Relaxed crystal structures

MgPd2Cu (I4/mmm), relaxed in r2SCAN:
{"group": "I4/mmm", "cell": {"a": 4.29, "c": 12.338}, "sites": [["Mg", "4e", 0, 0, 0.1275], ["Pd", "4c", 0, 0.5, 0], ["Pd", "4d", 0, 0.5, 0.25], ["Cu", "4e", 0, 0, 0.3771]]}

MgPd2Au (I4/mmm), relaxed in r2SCAN:
{"group": "I4/mmm", "cell": {"a": 4.113, "c": 14.961}, "sites": [["Mg", "4e", 0, 0, 0.124], ["Pd", "4c", 0, 0.5, 0], ["Pd", "4d", 0, 0.5, 0.25], ["Au", "4e", 0, 0, 0.3747]]}

MgPd2Au (Fm-3m), relaxed in r2SCAN:
{"group": "Fm-3m", "cell": {"a": 6.344}, "sites": [["Mg", "4a", 0, 0, 0], ["Au", "4b", 0.5, 0.5, 0.5], ["Pd", "8c", 0.25, 0.25, 0.25]]}

CaPd2Cu (I4/mmm), relaxed in r2SCAN:
{"group": "I4/mmm", "cell": {"a": 4.183, "c": 15.09}, "sites": [["Ca", "4e", 0, 0, 0.1254], ["Pd", "4c", 0, 0.5, 0], ["Pd", "4d", 0, 0.5, 0.25], ["Cu", "4e", 0, 0, 0.375]]}

CaPd2Ag (I4/mmm), relaxed in r2SCAN:
{"group": "I4/mmm", "cell": {"a": 4.29, "c": 15.567}, "sites": [["Ca", "4e", 0, 0, 0.1255], ["Pd", "4c", 0, 0.5, 0], ["Pd", "4d", 0, 0.5, 0.25], ["Ag", "4e", 0, 0, 0.3755]]}

LiPd2Ag (I4/mmm), relaxed in r2SCAN:
{"group": "I4/mmm", "cell": {"a": 3.904, "c": 15.717}, "sites": [["Li", "4e", 0, 0, 0.1225], ["Pd", "4c", 0, 0.5, 0], ["Pd", "4d", 0, 0.5, 0.25], ["Ag", "4e", 0, 0, 0.3749]]}

NaPd2Ag (I4/mmm), relaxed in r2SCAN:
{"group": "I4/mmm", "cell": {"a": 4.017, "c": 16.264}, "sites": [["Na", "4e", 0, 0, 0.1238], ["Pd", "4c", 0, 0.5, 0], ["Pd", "4d", 0, 0.5, 0.25], ["Ag", "4e", 0, 0, 0.3752]]}

CaPd2Ag (I4/mmm), relaxed in PBEsol:
{"group": "I4/mmm", "cell": {"a": 4.233, "c": 15.483}, "sites": [["Ca", "4e", 0, 0, 0.1251], ["Pd", "4c", 0, 0.5, 0], ["Pd", "4d", 0, 0.5, 0.25], ["Ag", "4e", 0, 0, 0.3752]]}

MgPd2Ag (I4/mmm), relaxed in PBEsol:
{"group": "I4/mmm", "cell": {"a": 4.14, "c": 14.437}, "sites": [["Mg", "4e", 0, 0, 0.1248], ["Pd", "4c", 0, 0.5, 0], ["Pd", "4d", 0, 0.5, 0.25], ["Ag", "4e", 0, 0, 0.3749]]}
